Relaxed surfaces of TlCd2BO5 (P2/m)

Miller indices refer to the conventional cell with roughly a = 11.4 Å, b = 3.4 Å, c = 6.0 Å, beta = 94.6°. A slab's termination, or an adsorbate's site, needn't be the most stable one. Unless it was free, the lattice is the bulk crystal's, which may come from another functional.

A (111) slab (8 B, 16 Cd, 40 O and 8 Tl atoms), relaxed in r2SCAN with the first 30 atoms held:
72
Lattice="6.8755 0 0 0.8923 11.8669 0 0 0 24.9576" pbc="T T F"
O 5.015 6.814 10.814
O 6.141 11.387 10.811
O 0.762 2.028 10.939
O 2.679 4.829 10.874
O 2.689 11.737 10.907
B 1.809 1.198 11.313
Cd 2.58 6.941 11.449
Cd 5.315 1.524 11.452
Cd 0.51 4.232 11.45
Cd 0.956 10.166 11.45
Tl 4.394 10.166 11.45
B 6.086 7.267 11.588
O 5.216 3.636 12.027
O 7.133 6.436 11.962
O 6.099 8.594 11.994
O 2.88 1.651 12.087
O 2.646 8.945 12.09
Tl 3.104 3.807 12.867
O 3.328 5.963 13.648
O 4.454 10.536 13.644
O 0.992 3.978 13.708
O 1.002 10.887 13.741
O 5.951 1.178 13.773
B 0.122 0.347 14.147
Cd 3.628 0.673 14.285
Cd 5.698 3.382 14.284
Cd 0.893 6.09 14.283
Tl 2.707 9.315 14.284
Cd 6.145 9.315 14.284
B 4.399 6.416 14.421
Tl 6.235 5.549 6.966
O 6.839 0.305 7.881
O 4.171 5.676 8.129
O 3.409 0.711 8.188
O 6.68 7.655 8.153
O 2.456 2.885 8.339
B 3.507 2.038 8.573
Cd 2.072 5.124 8.627
Cd 2.603 11.144 8.645
Tl 6.055 11.152 8.587
Cd 0.275 2.274 8.671
Cd 4.469 7.741 8.788
B 0.909 8.162 8.782
O 6.898 4.418 9.114
O 2.008 7.364 9.096
O 0.958 9.511 9.139
O 4.371 9.86 9.063
O 4.68 2.447 9.221
Tl 4.779 4.599 9.981
O 3.549 2.789 14.805
O 5.477 5.635 14.753
O 4.395 7.757 14.831
O 1.195 0.8 14.898
O 1.006 8.119 14.884
Tl 1.452 2.988 15.835
O 4.261 0.202 16.533
O 6.198 3.244 16.494
O 1.569 5.172 16.501
O 6.107 9.897 16.557
O 2.715 9.67 16.717
B 6.203 11.245 16.903
Cd 4.309 2.423 17.072
Cd 6.005 5.329 17.055
B 2.742 5.577 17.141
Cd 4.487 8.333 17.094
Tl 1.065 8.355 17.142
Cd 2.506 11.823 17.054
O 3.81 4.747 17.349
O 2.291 1.935 17.518
O 2.827 6.9 17.541
O 7.261 11.721 17.574
O 6.277 7.305 17.808

A (001) slab (8 B, 16 Cd, 40 O and 8 Tl atoms), relaxed in r2SCAN with the first 28 atoms held:
72
Lattice="6.8115 0 0 0 11.4027 0 0 0 26.307" pbc="T T F"
O 1.703 10.983 11.293
O 5.109 10.983 11.293
Cd 1.703 8.892 11.538
Cd 5.109 8.892 11.538
O 1.703 6.702 11.6
O 5.109 6.702 11.6
B 0 3.364 11.899
B 3.406 3.364 11.899
O 0 1.981 12.025
O 3.406 1.981 12.025
O 0 4.146 13.045
O 3.406 4.146 13.045
Cd 1.703 0.719 13.153
Cd 5.109 0.719 13.153
Cd 0 6.42 13.153
Cd 3.406 6.42 13.153
O 0 8.694 13.262
O 3.406 8.694 13.262
O 0 10.859 14.282
O 3.406 10.859 14.282
B 0 9.476 14.408
B 3.406 9.476 14.408
O 1.703 6.138 14.707
O 5.109 6.138 14.707
Cd 1.703 3.948 14.769
Cd 5.109 3.948 14.769
O 1.703 1.857 15.014
O 5.109 1.857 15.014
Cd 5.113 7.198 7.256
Cd 1.704 11.153 7.447
O 0.081 8.234 7.453
O 3.33 8.227 7.459
O 0.028 10.393 8.432
O 3.381 10.391 8.429
B 0.021 9.011 8.556
B 3.386 9.009 8.558
O 5.108 5.566 8.695
O 1.701 5.536 8.786
O 1.704 1.429 8.862
O 5.109 1.464 9.055
Cd 1.703 3.481 9.177
Cd 5.108 3.504 9.198
O 3.442 8.503 9.861
O 6.773 8.502 9.857
Tl 0.039 6.257 10.032
Tl 3.365 6.259 10.029
Tl 3.44 0.507 10.154
Tl 6.778 0.508 10.155
O 0.001 3.935 10.637
O 3.404 3.936 10.637
O 3.407 8.905 15.67
O 6.81 8.905 15.67
Tl 0.034 0.931 16.153
Tl 3.372 0.929 16.152
Tl 3.445 6.583 16.275
Tl 6.771 6.581 16.277
O 0.037 4.337 16.446
O 3.367 4.339 16.45
Cd 1.702 9.336 17.109
Cd 5.109 9.36 17.13
O 1.703 11.377 17.252
O 5.11 0.008 17.445
O 5.107 7.304 17.521
O 1.702 7.275 17.612
B 6.792 3.832 17.749
B 3.427 3.829 17.751
O 3.433 2.447 17.875
O 6.787 2.45 17.878
O 6.735 4.614 18.848
Cd 5.11 1.687 18.86
O 3.486 4.606 18.854
Cd 1.707 5.642 19.051

A (110) slab (8 B, 16 Cd, 40 O and 8 Tl atoms), relaxed in r2SCAN with the first 27 atoms held:
72
Lattice="5.9727 0 0 -0.9148 11.8652 0 0 0 27.3333" pbc="T T F"
O 2.819 2.303 11.446
O 5.258 2.273 11.436
O 4.017 9.455 11.811
Cd 2.529 4.466 12.094
Tl 5.515 4.466 12.094
Cd 2.072 10.399 12.094
O 0.126 11.343 12.376
O 2.239 6.629 12.742
O -0.2 6.66 12.751
B 1.033 7.288 12.939
Cd 1.117 1.493 12.98
O 1.048 8.618 13.338
O 1.003 3.589 13.608
Tl 5.058 9.91 13.725
O 4.055 4.366 13.841
O 3.095 11.202 14.112
B 4.025 0.667 14.511
Cd 3.941 6.462 14.469
O 2.819 1.326 14.708
O 5.258 1.295 14.699
O 4.017 8.477 15.073
Cd 2.529 3.489 15.356
Tl 5.515 3.489 15.356
Cd 2.072 9.421 15.356
O 0.126 10.365 15.639
O -0.2 5.682 16.013
O 2.239 5.652 16.004
Tl 5.852 0.222 7.007
O 4.069 6.349 7.559
O 3.966 1.363 7.773
B 4.036 2.698 8.119
O 5.3 3.271 8.213
Cd 4.004 8.354 8.196
O 2.866 3.363 8.375
O 3.94 10.403 8.449
Tl 5.463 5.401 8.84
Cd 2.521 5.464 8.883
Cd 2.12 11.52 8.927
O 1.028 0.407 9.065
O 2.224 7.607 9.513
O -0.179 7.655 9.535
Cd 1.111 2.481 9.563
B 1.038 8.296 9.702
O 1.068 9.636 10.046
O 0.973 4.61 10.278
Tl 5.054 10.89 10.424
O 4.047 5.349 10.657
O 4.022 0.309 10.899
B 4.026 1.656 11.268
Cd 3.964 7.421 11.31
Cd 1.128 0.517 16.144
B 1.041 6.306 16.152
O 1.025 7.665 16.444
O 1.026 2.586 16.789
Tl 5.07 8.884 17.045
O 4.11 3.35 17.196
O 3.021 10.17 17.429
B 3.084 11.51 17.756
O 5.249 0.233 17.858
O 2.857 0.387 17.975
Cd 4.201 5.499 18.038
O 3.888 7.556 18.252
Tl 5.51 2.42 18.545
Cd 2.002 8.321 18.519
Cd 2.501 2.53 18.606
O 0.254 9.443 18.844
O -0.036 4.539 19.169
O 2.404 4.607 19.176
B 1.181 5.211 19.204
O 0.994 6.551 19.243
Cd 0.155 11.43 19.262
O 0.922 1.571 19.865

A (111) slab (16 B, 32 Cd, 80 O and 16 Tl atoms), relaxed in r2SCAN:
144
Lattice="11.9004 0 0 -1.0311 13.7123 0 0 0 25.7346" pbc="T T F"
Tl 5.406 1.181 6.936
O 0.231 0.047 7.923
O -0.207 6.92 7.935
O 7.584 0.861 8.098
O 5.399 3.234 8.183
O 0.43 3.513 8.17
O 4.919 10.154 8.221
O -0.129 10.406 8.194
O 6.997 7.356 8.264
O 2.534 4.605 8.449
O 1.96 11.518 8.376
Tl 11.018 1.662 8.588
B 1.743 3.507 8.607
Tl 10.521 8.514 8.577
B 1.197 10.398 8.59
Cd 10.145 11.932 8.62
Cd 10.79 5.083 8.652
Cd 4.882 5.366 8.678
Cd 1.76 6.715 8.735
Cd 6.905 9.492 8.673
Cd 4.191 12.112 8.657
Cd 1.184 13.633 8.726
B 7.105 13.524 8.781
Cd 7.504 2.973 8.857
B 7.731 6.415 8.887
O 9.008 10.021 8.939
O 9.633 3.229 9.019
O 4.354 0.348 9.098
O 8.459 13.526 9.126
O 2.204 2.345 9.245
O 9.084 6.566 9.165
O 1.685 9.256 9.222
O 6.37 12.424 9.159
O 7.086 5.238 9.272
O 3.805 7.127 9.277
Tl 3.877 9.268 9.862
Tl 4.351 2.537 9.962
O 10.716 8.512 10.833
O 11.241 1.639 10.856
O 6.612 2.344 10.895
O 11.352 5.044 10.932
O 6.109 9.162 10.862
O 3.922 11.458 10.908
O 10.803 11.922 10.873
O 4.477 4.578 10.979
O 0.958 13.138 11.004
O 1.481 6.267 11.075
B 0.227 12.003 11.31
B 0.769 5.128 11.387
Cd 0.861 8.544 11.441
Tl 9.364 10.09 11.384
Cd 6.047 11.567 11.382
Cd 9.135 13.532 11.435
Cd 3.224 13.578 11.419
Cd 1.367 1.694 11.516
Tl 9.95 3.242 11.46
Cd 3.727 6.69 11.495
Cd 9.694 6.665 11.462
B 7.175 1.308 11.628
Cd 6.586 4.702 11.577
B 6.663 8.137 11.614
O 2.989 8.802 11.946
O 6.457 0.18 11.974
O 8.511 1.412 12.018
O 3.512 1.93 11.986
O 5.952 7.015 11.994
O 8.003 8.243 11.996
O 0.766 10.951 12.034
O 8.072 11.701 11.988
O 1.3 4.076 12.115
O 8.645 4.836 12.082
Tl 2.995 10.905 12.82
Tl 3.516 4.043 12.914
O 5.212 10.873 13.619
O 10.34 3.247 13.746
O 5.746 3.997 13.701
O 10.409 6.706 13.739
O 0.56 7.934 13.741
O 9.767 10.113 13.653
O 2.999 13.018 13.749
O 9.901 13.537 13.716
O 1.086 1.056 13.761
O 3.522 6.146 13.789
B -0.152 6.812 14.121
B -0.663 13.64 14.107
Cd 2.784 8.258 14.24
Cd -0.075 10.247 14.158
Cd 5.145 13.255 14.219
Cd 3.288 1.37 14.316
Cd 9.277 1.416 14.3
Cd 5.65 6.405 14.294
Cd 8.718 8.283 14.272
B 5.743 9.82 14.347
Tl 8.462 11.707 14.275
B 6.285 2.945 14.425
Cd 0.465 3.382 14.353
Tl 9.048 4.859 14.351
O 5.554 1.81 14.73
O 5.03 8.682 14.66
O 2.589 3.491 14.827
O 7.06 9.905 14.802
O 2.034 10.371 14.756
O -0.1 12.605 14.84
O 7.609 3.026 14.862
O 0.402 5.786 14.873
O 7.696 6.436 14.902
O 7.171 13.309 14.878
Tl 2.16 12.412 15.772
Tl 2.635 5.681 15.872
O 4.827 5.693 16.513
O 2.707 7.822 16.458
O -0.575 9.71 16.463
O 4.308 12.604 16.489
O 3.188 0.888 16.637
O 9.953 1.423 16.609
O 0.141 2.525 16.576
O 9.328 8.382 16.57
O 8.779 11.72 16.716
O 9.404 4.928 16.796
B 10.681 8.533 16.848
Cd 10.908 11.975 16.878
Cd 5.328 1.316 17.009
B 11.307 1.425 16.953
Cd 4.752 8.233 16.999
Cd 2.321 2.837 17.078
Cd 8.266 3.017 17.114
B 5.315 4.55 17.145
Cd -0.393 5.456 17.062
Cd 1.63 9.582 17.056
Cd 7.622 9.866 17.083
B 4.768 11.442 17.127
Tl 7.394 13.287 17.146
Tl 7.891 6.435 17.158
O 3.977 10.343 17.285
O 4.551 3.43 17.359
O 6.641 4.543 17.541
O 1.592 4.794 17.514
O -0.486 7.593 17.471
O 11.859 0.376 17.637
O 6.081 11.435 17.565
O 1.112 11.714 17.552
O 7.311 1.189 17.811
O 6.719 8.028 17.8
Tl 2.137 0.056 18.799
